Relaxed structures: Fm-3m Na2Se(111) on P63/mmc MoTe2(0001)

4 cells of Na2Se(111) on 7 of MoTe2(0001), with [1-10] along [5-4-10]; the film is strained by −1.5% and −1.5% in the plane and +1.0% along its normal. The learned potential PET-MAD placed the film on the substrate, for up to three pairs of terminations. DFT then relaxed up to 6 Å on each side of the interface, with the rest of the substrate held and the rest of the film rigid, and the same atoms of each slab alone.

The interface (28 Mo, 40 Na, 20 Se and 56 Te atoms), relaxed in r2SCAN+rVV10:
144
Lattice="-1.7729 9.2123 0 -7.0916 -6.1415 0 0 0 60.48" pbc="T T F"
Te -7.097 -2.047 7.526
Te -3.551 -2.047 7.526
Te -5.324 1.024 7.526
Te -1.778 1.024 7.526
Te -7.097 4.094 7.526
Te -3.551 4.094 7.526
Te -1.778 7.165 7.526
Mo -7.099 -4.094 9.316
Mo -5.326 -1.023 9.316
Mo -1.78 -1.023 9.316
Mo -7.099 2.048 9.316
Mo -3.553 2.048 9.316
Mo -5.326 5.119 9.316
Mo -1.78 5.119 9.316
Te -7.098 -2.047 11.11
Te -3.552 -2.047 11.11
Te -5.325 1.023 11.11
Te -1.779 1.023 11.11
Te -7.098 4.094 11.11
Te -3.552 4.094 11.11
Te -1.779 7.165 11.11
Te -7.092 -4.094 14.587
Te -5.319 -1.024 14.587
Te -1.773 -1.024 14.587
Te -7.092 2.047 14.587
Te -3.546 2.047 14.587
Te -5.319 5.118 14.587
Te -1.773 5.118 14.587
Mo -7.092 -2.047 16.383
Mo -3.546 -2.047 16.383
Mo -5.319 1.024 16.383
Mo -1.773 1.024 16.383
Mo -7.092 4.094 16.383
Mo -3.546 4.094 16.383
Mo -1.773 7.165 16.383
Te -7.092 -4.094 18.178
Te -5.319 -1.024 18.178
Te -1.773 -1.024 18.178
Te -7.092 2.047 18.178
Te -3.546 2.047 18.178
Te -5.319 5.118 18.178
Te -1.773 5.118 18.178
Te -7.092 -2.047 21.707
Te -3.546 -2.047 21.707
Te -5.319 1.024 21.707
Te -1.773 1.024 21.707
Te -7.092 4.094 21.707
Te -3.546 4.094 21.707
Te -1.773 7.165 21.707
Mo -7.092 -4.094 23.502
Mo -5.319 -1.024 23.502
Mo -1.773 -1.024 23.502
Mo -7.092 2.047 23.502
Mo -3.546 2.047 23.502
Mo -5.319 5.118 23.502
Mo -1.773 5.118 23.502
Te -7.092 -2.047 25.298
Te -3.546 -2.047 25.298
Te -5.319 1.024 25.298
Te -1.773 1.024 25.298
Te -7.092 4.094 25.298
Te -3.546 4.094 25.298
Te -1.773 7.165 25.298
Te -7.081 -4.106 28.773
Te -5.307 -1.039 28.779
Te -1.764 -1.041 28.767
Te -7.078 2.037 28.769
Te -3.536 2.032 28.779
Te -5.307 5.107 28.778
Te -1.754 5.101 28.774
Mo -7.077 -2.065 30.575
Mo -3.533 -2.059 30.572
Mo -5.317 1.006 30.57
Mo -1.757 0.999 30.563
Mo -7.085 4.081 30.565
Mo -3.53 4.083 30.569
Mo -1.76 7.153 30.556
Te -3.529 2.032 32.342
Te -7.086 -4.115 32.367
Te -5.304 -1.035 32.377
Te -1.752 -1.041 32.361
Te -7.086 2.036 32.357
Te -5.308 5.096 32.357
Te -1.763 5.115 32.355
Na -7.49 -1.376 35.366
Na -8.382 3.235 35.354
Na -4.825 6.324 35.378
Na -3.961 1.702 35.474
Se -5.713 -3.416 36.268
Se -2.174 -0.335 36.304
Se -6.62 1.179 36.299
Se -3.064 4.267 36.29
Na -4.841 -0.868 37.331
Na -1.275 2.223 37.325
Na -5.73 3.756 37.325
Na -2.18 6.821 37.333
Na -5.723 -3.417 39.242
Na -2.178 -0.343 39.247
Na -6.612 1.188 39.246
Na -3.065 4.26 39.239
Se -4.838 -0.857 40.248
Se -1.292 2.214 40.248
Se -5.724 3.749 40.248
Se -2.178 6.82 40.248
Na -7.497 -1.369 41.244
Na -3.951 1.702 41.244
Na -8.383 3.238 41.244
Na -4.838 6.308 41.244
Na -4.837 -0.857 43.178
Na -1.291 2.214 43.178
Na -5.723 3.749 43.178
Na -2.178 6.82 43.178
Se -7.497 -1.369 44.175
Se -3.951 1.702 44.175
Se -8.383 3.238 44.175
Se -4.838 6.308 44.175
Na -5.724 -3.416 45.172
Na -2.178 -0.345 45.172
Na -6.611 1.19 45.172
Na -3.065 4.261 45.172
Na -7.496 -1.369 47.106
Na -3.951 1.702 47.106
Na -8.383 3.237 47.106
Na -4.837 6.308 47.106
Se -5.724 -3.416 48.102
Se -2.178 -0.345 48.102
Se -6.61 1.19 48.102
Se -3.065 4.261 48.102
Na -4.843 -0.859 49.099
Na -1.297 2.212 49.099
Na -5.729 3.747 49.099
Na -2.183 6.818 49.099
Na -5.714 -3.41 51.016
Na -2.168 -0.339 51.016
Na -6.6 1.196 51.016
Na -3.055 4.267 51.016
Se -4.831 -0.856 52.058
Se -1.285 2.215 52.058
Se -5.718 3.75 52.058
Se -2.172 6.821 52.058
Na -7.493 -1.367 52.969
Na -3.948 1.704 52.969
Na -8.38 3.239 52.969
Na -4.834 6.31 52.969

The strained slab of Fm-3m Na2Se(111) alone (40 Na and 20 Se atoms), relaxed in r2SCAN+rVV10:
60
Lattice="-1.7729 9.2123 0 -7.0916 -6.1415 0 0 0 30.72" pbc="T T F"
Na -7.497 -1.371 6.576
Na -3.95 1.691 6.574
Na -8.379 3.232 6.574
Na -4.835 6.301 6.571
Se -5.721 -3.419 7.478
Se -2.176 -0.35 7.479
Se -6.609 1.187 7.485
Se -3.065 4.256 7.485
Na -4.837 -0.864 8.519
Na -1.29 2.208 8.514
Na -5.716 3.751 8.515
Na -2.179 6.817 8.517
Na -5.726 -3.417 10.427
Na -2.182 -0.344 10.424
Na -6.614 1.188 10.428
Na -3.067 4.257 10.434
Se -4.839 -0.86 11.428
Se -1.293 2.211 11.428
Se -5.726 3.746 11.428
Se -2.18 6.817 11.428
Na -7.499 -1.372 12.424
Na -3.953 1.699 12.424
Na -8.385 3.235 12.424
Na -4.839 6.305 12.424
Na -4.839 -0.86 14.358
Na -1.293 2.211 14.358
Na -5.725 3.746 14.358
Na -2.179 6.817 14.358
Se -7.498 -1.372 15.355
Se -3.953 1.699 15.355
Se -8.385 3.234 15.355
Se -4.839 6.305 15.355
Na -5.726 -3.419 16.352
Na -2.18 -0.348 16.352
Na -6.612 1.187 16.352
Na -3.066 4.258 16.352
Na -7.498 -1.372 18.286
Na -3.952 1.699 18.286
Na -8.384 3.234 18.286
Na -4.839 6.305 18.286
Se -5.726 -3.419 19.282
Se -2.18 -0.348 19.282
Se -6.612 1.187 19.282
Se -3.066 4.258 19.282
Na -4.844 -0.862 20.279
Na -1.299 2.208 20.279
Na -5.731 3.744 20.279
Na -2.185 6.815 20.279
Na -5.715 -3.413 22.195
Na -2.17 -0.342 22.195
Na -6.602 1.193 22.195
Na -3.056 4.264 22.195
Se -4.833 -0.859 23.238
Se -1.287 2.212 23.238
Se -5.719 3.747 23.238
Se -2.173 6.818 23.238
Na -7.495 -1.37 24.149
Na -3.949 1.701 24.149
Na -8.381 3.236 24.149
Na -4.836 6.307 24.149
